Relaxed structures from a DFT study of a Si dangling bond (backed by two Si and one Ge) near the interface of HfO2/SiO2 on Si0.5Ge0.5(001) strained to Si

They can include metastable forms and reference structures, such as a clean host or a free molecule. Learned potentials proposed many of the starting structures, and made any amorphous part.

A periodic cell (Ge80H7Hf66O260Si164, charge +1), relaxed in HSE06:
577
Lattice="10.8885 10.8885 0 -10.8885 10.8885 0 1.0953 -0.3708 38.3968" pbc="T T T"
O -8.049 13.618 0.017
O -2.562 8.094 0.074
Si -1.42 9.24 0.139
O 2.836 13.626 0.063
O -2.572 19.007 0.08
Si -1.422 20.156 0.141
Si 1.969 7.049 0.236
Si -6.849 9.43 0.229
Si 4.015 9.453 0.224
Si -6.881 14.743 0.154
Si 4.036 14.729 0.183
Si 1.979 17.935 0.234
Si 1.591 1.718 0.271
Si -3.672 6.945 0.349
Si 1.617 12.582 0.289
Si -3.737 17.919 0.336
Si -1.775 3.606 0.445
Si 7.483 12.684 0.435
Si -3.52 12.57 0.472
Si -1.924 14.413 0.746
Si 0.207 8.088 1.446
Si 0.219 18.998 1.432
Ge -5.285 8.209 1.527
Si -8.059 10.965 1.495
Si 2.839 10.97 1.538
Si -5.302 13.602 1.548
Si 3.013 5.476 1.573
Ge 5.58 8.274 1.552
Si -2.421 10.871 1.593
Si 8.482 10.926 1.573
Si 5.652 13.624 1.558
Si 3.031 16.371 1.576
Ge 0.07 2.788 1.673
Si -2.579 5.393 1.691
Ge 0.091 13.692 1.683
Si -2.582 16.392 1.667
Si -1.122 6.771 2.937
Ge -9.344 9.507 2.888
Ge 1.554 9.479 2.891
Si -6.661 12.239 2.929
Si 4.268 12.262 2.927
Si -1.093 17.698 2.945
Ge 1.547 4.183 2.979
Ge -6.571 6.834 3.03
Ge 4.322 6.828 3.009
Ge -3.884 9.559 2.967
Ge 7.024 9.611 2.958
Ge -3.907 14.89 3.018
Ge 1.567 15.095 2.992
Ge -1.134 1.314 3.111
Ge -3.96 4.079 3.075
Ge -1.144 12.173 3.109
Si -2.497 8.139 4.309
Si -7.978 13.62 4.312
Si 2.923 13.621 4.315
Si -2.491 19.062 4.303
Si -2.528 2.728 4.425
Si 0.169 5.477 4.412
Si -7.966 8.216 4.362
Si 2.936 8.199 4.372
Ge -10.621 10.837 4.449
Ge 0.285 10.814 4.45
Si -5.308 10.896 4.351
Si 5.592 10.912 4.363
Si -2.507 13.588 4.443
Si 0.17 16.371 4.417
Ge -5.255 5.479 4.498
Ge -5.208 16.374 4.451
Ge 1.615 1.398 5.817
Si -1.165 4.089 5.793
Ge 4.229 4.079 5.766
Ge 1.576 6.825 5.761
Ge -3.822 6.855 5.838
Si -6.617 9.541 5.78
Ge -1.208 9.494 5.785
Si 4.281 9.542 5.776
Ge 9.691 9.509 5.794
Ge -3.911 12.219 5.771
Ge 6.987 12.241 5.774
Ge 1.62 12.284 5.81
Si -1.158 14.978 5.796
Ge 4.193 14.979 5.805
Ge -3.798 17.749 5.821
Ge 1.575 17.727 5.765
Si 0.171 2.728 7.189
Si -2.487 5.434 7.209
Si 2.932 5.491 7.181
Si -5.271 8.19 7.193
Ge 0.197 8.156 7.213
Si 5.623 8.186 7.184
Si -7.93 10.897 7.202
Si -2.524 10.897 7.18
Si 2.963 10.893 7.2
Si 8.363 10.908 7.182
Ge -5.262 13.619 7.186
Si 0.175 13.611 7.19
Ge 5.621 13.624 7.19
Si -2.483 16.323 7.208
Si 2.902 16.383 7.205
Ge 0.191 19.048 7.218
Si -1.185 1.364 8.571
Ge -3.886 4.104 8.613
Ge 1.576 4.101 8.558
Si -6.61 6.813 8.583
Ge -1.183 6.803 8.647
Si 4.287 6.81 8.576
Ge -3.861 9.529 8.586
Ge 7.032 9.528 8.58
Ge -9.314 9.553 8.612
Ge 1.576 9.551 8.608
Si -1.186 12.247 8.567
Ge -6.615 12.267 8.634
Ge 4.274 12.267 8.635
Ge -3.883 14.99 8.609
Ge 1.559 14.99 8.576
Ge -1.181 17.69 8.652
Si 2.952 2.806 9.997
Ge 0.214 5.435 10.047
Si 5.603 5.453 9.993
Si -7.931 8.169 9.983
Si -2.524 8.193 10.038
Si 2.961 8.166 9.977
Si 8.364 8.194 10.038
Ge -5.199 10.911 10.035
Si 0.122 10.872 9.963
Ge 5.689 10.907 10.033
Si 11.009 10.875 9.965
Si -2.533 13.579 9.98
Si 8.354 13.581 9.982
Si 2.95 13.692 9.999
Si 5.6 16.343 9.995
Ge 0.203 16.321 10.062
Ge 1.555 1.368 11.236
Ge 1.554 12.254 11.237
Ge -1.248 4.073 11.404
Si 4.305 4.118 11.443
Ge -3.911 6.805 11.388
Ge 1.604 6.85 11.428
Ge 6.978 6.806 11.387
Ge -6.576 9.516 11.41
Si -1.197 9.544 11.439
Ge 4.313 9.513 11.408
Si 9.692 9.545 11.439
Ge -1.255 14.957 11.413
Si 4.303 15.006 11.444
Ge 1.601 17.738 11.432
Ge -3.844 12.273 11.506
Ge 7.045 12.271 11.504
Si -7.955 10.975 12.645
Si 2.932 10.972 12.644
Ge 0.168 2.638 12.702
Ge 0.167 13.522 12.704
Si -2.58 5.468 12.815
Si 2.987 5.51 12.826
Si 0.171 8.188 12.796
Si -2.583 16.357 12.818
Si 2.986 16.397 12.827
Si 0.17 19.078 12.798
Ge -5.207 8.171 12.909
Ge 5.681 8.17 12.91
Si -2.539 10.831 12.92
Si 8.349 10.831 12.92
Si -5.262 13.638 12.874
Si 5.626 13.637 12.873
Ge 1.56 4.074 14.012
Ge -9.267 9.606 14.031
Ge 1.621 9.603 14.031
Ge 1.558 14.961 14.012
Si -6.639 12.207 14.149
Si 4.248 12.205 14.147
Si -1.191 6.823 14.155
Si -1.192 17.712 14.156
Ge -1.132 12.172 14.256
Ge 9.757 12.173 14.253
Ge -3.921 15.013 14.305
Ge 6.969 15.011 14.305
Ge 4.215 6.885 14.38
Ge 4.215 17.775 14.378
Ge -3.848 9.516 14.476
Ge 7.04 9.515 14.475
Si 0.009 5.221 15.338
Si 0.009 16.11 15.337
Si 2.644 2.51 15.374
Si 2.643 13.397 15.372
Si 0.559 0.191 15.513
Si -2.184 2.978 15.487
Si -7.616 8.799 15.524
Si 3.272 8.798 15.525
Si -5.823 10.448 15.502
Si 5.064 10.448 15.502
Si 0.558 11.077 15.515
Si -2.186 13.869 15.485
Si -5.034 5.774 15.656
Si 5.856 5.772 15.657
Si -2.618 7.827 15.772
Si 8.27 7.826 15.773
O 1.573 1.401 15.91
O -1.074 4.111 15.928
O 1.573 12.288 15.91
O -1.076 15.001 15.927
O -3.816 6.771 16.078
O 7.072 6.771 16.08
H 0.755 5.868 16.437
H 0.756 16.755 16.436
O 3.093 3.3 16.718
O 3.094 14.186 16.717
O -2.729 13.117 16.823
O 8.169 13.108 16.825
O 0.339 10.271 16.922
H -5.575 10.926 16.892
H 5.312 10.925 16.892
O 0.338 21.161 16.92
O 2.514 8.689 17
O 2.514 19.579 16.999
O 5.149 5.405 17.069
O 5.142 16.304 17.068
O -1.924 8.064 17.246
O -1.924 18.952 17.246
Si 1.315 9.372 17.875
Si 1.314 20.262 17.873
O 6.497 14.446 18.243
Si 2.611 3.373 18.263
O -0.817 5.911 18.324
Si -3.008 13.614 18.335
Si 7.881 13.616 18.334
Si 2.613 14.258 18.262
O -4.398 14.436 18.267
O -0.814 16.799 18.323
O 1.094 3.981 18.373
O 1.095 14.868 18.373
Si 5.329 4.646 18.472
Si -1.061 7.499 18.512
O 0.373 8.242 18.539
Si 5.33 15.536 18.466
Si -1.06 18.387 18.512
O 0.373 19.132 18.539
O -1.635 3.476 18.799
O -1.634 14.364 18.798
O -8.202 12.781 18.879
O 2.686 12.779 18.879
O 3.841 15.086 18.949
O 3.837 4.202 18.952
Si -0.354 4.489 18.965
O -8.894 10.256 19.041
O 1.995 10.254 19.043
Si -0.353 15.376 18.964
O -3.386 12.379 19.277
O 7.486 12.394 19.286
O -4.941 5.575 19.638
O 5.946 5.579 19.639
O -1.841 7.755 19.939
Si -8.798 11.656 19.854
Si 2.09 11.654 19.855
O -1.842 18.641 19.938
O 0.588 1.277 20.22
O 0.588 12.163 20.22
O -4.196 10.078 20.296
O 6.69 10.083 20.298
O -0.138 4.715 20.536
O -0.138 15.602 20.536
Si -3.329 11.436 20.573
Si 7.556 11.441 20.575
O -1.736 11.147 20.774
O 9.15 11.155 20.766
Si -4.487 5.191 21.146
Si -4.487 16.082 21.146
O -7.928 11.499 21.196
O 2.961 11.499 21.197
Si -0.478 1.038 21.382
O -3.044 4.539 21.412
Si -0.476 11.924 21.384
O -3.043 15.429 21.411
Si -1.664 7.992 21.539
Si -1.663 18.88 21.538
Hf -4.866 8.803 21.622
Hf 6.023 8.806 21.625
O -4.492 6.665 21.84
O 6.398 6.666 21.841
O -5.587 15.053 21.778
O 5.301 15.052 21.779
O -0.501 8.947 21.93
O -0.5 19.837 21.924
O 3.278 5.773 22.002
O -3.794 12.105 21.957
O 7.097 12.103 21.964
O 3.277 16.66 22.001
Hf -1.15 4.472 22.149
Hf -1.149 15.359 22.149
O -0.836 2.42 22.226
O -6.71 8.241 22.213
O 4.179 8.242 22.211
O -0.834 13.307 22.227
O -1.55 6.579 22.384
O -3.009 8.564 22.356
O 7.881 8.564 22.355
O -1.547 17.468 22.386
O 2.869 3.165 22.51
Si 3.909 4.382 22.533
O 1.585 7.715 22.479
O 2.87 14.053 22.512
Si 3.909 15.27 22.533
O 1.584 18.603 22.477
O 0.171 0.284 22.662
Si 3.045 7.202 22.701
O 0.176 11.173 22.664
Si 3.043 18.089 22.701
O -5.445 10.266 22.901
O 5.444 10.267 22.906
Hf -7.732 11.939 23.111
Hf 3.158 11.939 23.113
Hf 0.722 20.133 23.45
O 0.41 4.818 23.475
Hf 0.723 9.244 23.453
O 0.411 15.705 23.475
O -8.273 9.971 23.606
O 2.619 9.971 23.61
Hf -3.285 6.645 23.652
Hf -3.284 17.535 23.652
Hf -4.287 11.749 23.847
Hf 6.602 11.749 23.854
O -5.974 12.839 23.898
O 4.915 12.838 23.905
O 1.601 1.832 24.049
O 1.603 12.72 24.053
O 3.863 4.614 24.186
O -4.395 5.022 24.158
O 3.862 15.504 24.186
O -4.394 15.912 24.158
Hf -0.433 1.554 24.277
O -2.011 4.878 24.27
Hf -0.431 12.442 24.279
O -2.461 12.884 24.329
O 8.426 12.886 24.332
O -2.01 15.766 24.27
O 3.376 7.224 24.374
O -4.982 7.62 24.376
O 5.908 7.621 24.376
Hf -6.42 9.204 24.448
O 3.373 18.112 24.373
Hf 1.863 3.842 24.504
Hf 4.469 9.205 24.453
Hf 1.865 14.73 24.506
O 0.597 7.839 24.986
O 0.596 18.727 24.983
Hf -0.441 6.043 25.057
O -2.136 7.451 25.109
O -0.225 10.622 25.061
O 10.66 10.622 25.06
Hf -0.439 16.932 25.054
O -2.136 18.339 25.111
O -4.648 10.168 25.217
O 6.24 10.168 25.224
Hf 5.066 5.933 25.32
Hf -3.366 14.508 25.342
Hf 7.522 14.509 25.345
Hf 5.067 16.821 25.322
O -7.157 11.236 25.388
O 3.731 11.235 25.395
O 0.134 3.078 25.586
O 0.136 13.967 25.589
O 1.398 5.496 25.784
O 1.398 16.384 25.783
O -4.293 12.578 25.852
O 6.597 12.578 25.859
Hf -6.329 13.093 26.03
Hf 4.56 13.091 26.038
O 2.733 3.016 26.219
O 2.734 13.905 26.222
Hf 2.179 7.328 26.335
O -7.158 8.788 26.348
O -5.279 14.91 26.264
O 5.607 14.909 26.265
Hf 2.178 18.217 26.334
O 3.733 8.787 26.353
O -4.167 6.278 26.661
O 6.72 6.284 26.663
O 3.778 6.039 26.837
O -2.256 9.775 26.845
O 8.63 9.775 26.847
O 3.776 16.929 26.838
O -1.082 6.003 26.933
O -1.077 16.894 26.933
Hf -2.564 7.588 27.108
Hf 8.322 7.593 27.108
Hf -0.336 10.434 27.112
Hf 10.55 10.437 27.112
Hf -4.038 10.65 27.075
Hf 6.849 10.656 27.083
O 1.477 0.783 27.183
O -2.882 3.763 27.243
O 1.306 9.13 27.199
Hf -7.847 10.483 27.23
Hf 3.045 10.481 27.237
O 1.48 11.671 27.191
O -2.88 14.652 27.238
O 1.302 20.018 27.196
O -0.938 1.464 27.371
O -0.936 12.352 27.367
Hf 0.957 2.721 27.484
Hf 0.959 13.607 27.486
O -6.179 11.801 27.671
O 4.715 11.797 27.677
O -4.359 8.831 27.885
O 6.53 8.836 27.897
Hf -4.356 4.926 28.228
Hf -4.357 15.817 28.224
O -0.888 7.94 28.345
O -0.89 18.83 28.343
O 1.962 6.909 28.392
O 1.955 17.792 28.391
O -0.481 3.921 28.53
O -3.61 12.035 28.503
O 7.281 12.035 28.515
O -0.485 14.809 28.542
O 2.262 3.795 28.645
O 2.262 14.678 28.649
Hf -1.997 13.389 28.699
Hf 8.894 13.394 28.707
Hf 3.401 5.478 28.817
O -5.96 14.58 28.801
O 4.929 14.578 28.802
Hf 3.398 16.362 28.816
O -2.84 6.181 28.876
O -2.835 17.062 28.879
Hf -0.909 5.866 29.071
Hf -0.903 16.758 29.059
O -5.652 6.405 29.175
O 5.239 6.41 29.176
O -8.093 9.719 29.192
O 2.799 9.721 29.201
O -0.243 10.333 29.194
O 10.646 10.333 29.195
Hf 0.857 8.517 29.3
Hf 0.856 19.406 29.299
Hf -5.277 12.771 29.52
Hf 5.616 12.776 29.533
O 0.944 1.876 29.687
Hf -5.095 8.342 29.712
Hf 5.787 8.347 29.722
O 0.938 12.767 29.693
O -3.572 14.359 29.732
O 7.318 14.358 29.742
O -5.467 10.491 29.968
O 5.42 10.496 29.983
O -7.14 12.4 30.223
O 3.749 12.407 30.231
O 0.197 6.946 30.441
O 0.192 17.832 30.439
Hf 2.38 2.979 30.524
Hf 2.375 13.868 30.534
O -1.612 12.749 30.587
O 9.29 12.763 30.597
O 2.916 5.118 30.702
O -3.485 8.232 30.7
O 7.395 8.215 30.709
O 2.904 16.003 30.7
Hf -7.263 10.37 30.841
Hf 3.622 10.377 30.853
Hf 0.022 11.379 30.902
Hf 10.916 11.379 30.904
O -1.321 4.649 31.085
O -6.447 8.491 31.222
O 4.439 8.499 31.239
O 0.934 9.365 31.209
O -1.323 15.5 31.156
O 0.938 20.25 31.206
O -5.008 13.367 31.571
O 5.884 13.378 31.583
Hf -2.946 14.135 31.707
Hf 7.955 14.129 31.726
O 1.969 0.85 31.927
O 1.968 11.741 31.928
O 1.095 3.693 31.99
O 1.102 14.572 32.022
Si -0.276 4.497 32.294
Si -3.148 8.428 32.264
Si 7.742 8.411 32.27
O 3.544 3.398 32.381
O -3.783 4.923 32.421
O 3.55 14.291 32.381
Si -0.266 15.37 32.357
O -3.805 15.807 32.407
O -1.689 7.868 32.526
Hf 0.298 7.869 32.461
O -1.686 18.742 32.525
Hf 0.301 18.754 32.459
O 2.427 7.221 32.59
O -3.395 9.974 32.643
O -0.975 10.991 32.606
O 9.909 10.982 32.601
O 2.432 18.111 32.584
O 7.493 9.955 32.651
Hf 2.545 5.194 32.777
Si -6.034 13.487 32.835
Si 4.856 13.492 32.846
Hf 2.556 16.086 32.779
O 0.38 5.816 32.939
O -7.647 9.845 33.024
O 3.228 9.853 33.046
O -3.019 12.625 32.979
O 7.848 12.598 32.969
O 0.393 16.709 32.954
O -4.348 7.602 33.082
O 6.547 7.591 33.099
Si -2.443 11.152 33.248
O -6.619 12.015 33.215
O 4.263 12.023 33.227
O 4.764 5.965 33.287
Hf -6.797 7.963 33.28
Hf 4.083 7.965 33.29
Si 8.443 11.136 33.251
Si -8.123 11.364 33.313
Si 2.755 11.377 33.322
O 4.766 16.851 33.267
O -1.074 3.578 33.403
Si 6.412 5.942 33.423
Si -4.475 5.952 33.417
O -1.017 14.485 33.52
O -5.436 14.194 34.178
O 5.443 14.201 34.193
O 0.328 8.707 34.267
O 0.326 19.594 34.263
O 1.94 0.777 34.629
O 1.913 11.719 34.624
O 2.468 5.21 34.742
O 2.477 16.087 34.745
O -3.674 5.853 34.836
O -3.642 16.704 34.824
O -2.594 10.959 34.871
O 8.3 10.951 34.875
Si -0.87 3.426 35.058
O 3.459 18.504 35.142
O 3.445 7.627 35.151
Si -0.855 14.319 35.161
O 0.65 2.874 35.422
O -1.225 4.904 35.592
O -1.598 7.455 35.589
O 8.828 13.387 35.594
O 0.646 13.773 35.608
O -1.585 18.324 35.588
O 3.509 2.519 35.668
Si -0.103 8.127 35.695
O -2.047 13.372 35.67
O 3.517 13.4 35.706
Si -5.757 13.672 35.7
Si 5.14 13.667 35.715
Si -0.094 19.011 35.693
Si 1.98 1.937 35.766
Si -2.37 6.049 35.792
Si 2.475 6.459 35.759
O 6.23 12.449 35.836
O -4.661 12.457 35.846
Si 1.992 12.819 35.816
O -1.231 15.768 35.761
Si -2.377 16.936 35.82
Si 2.487 17.341 35.756
Si -3.055 12.117 35.887
Si 7.842 12.125 35.879
O 0.97 6.98 36.067
O 0.984 17.868 36.061
O -0.05 20.085 36.947
O -0.051 9.2 36.952
O 5.468 14.649 36.98
O -5.431 14.666 36.957
O 1.897 1.22 37.218
O 2.901 5.889 37.225
O 1.941 12.042 37.241
O 2.905 16.771 37.225
O -2.979 5.952 37.295
O -3.056 16.913 37.299
H -5.152 9.611 37.385
H 5.707 9.633 37.378
O -2.753 11.613 37.389
O 8.154 11.666 37.387
H -0.213 3.665 37.512
O -6.874 7.943 38.217
O 4.003 7.951 38.226
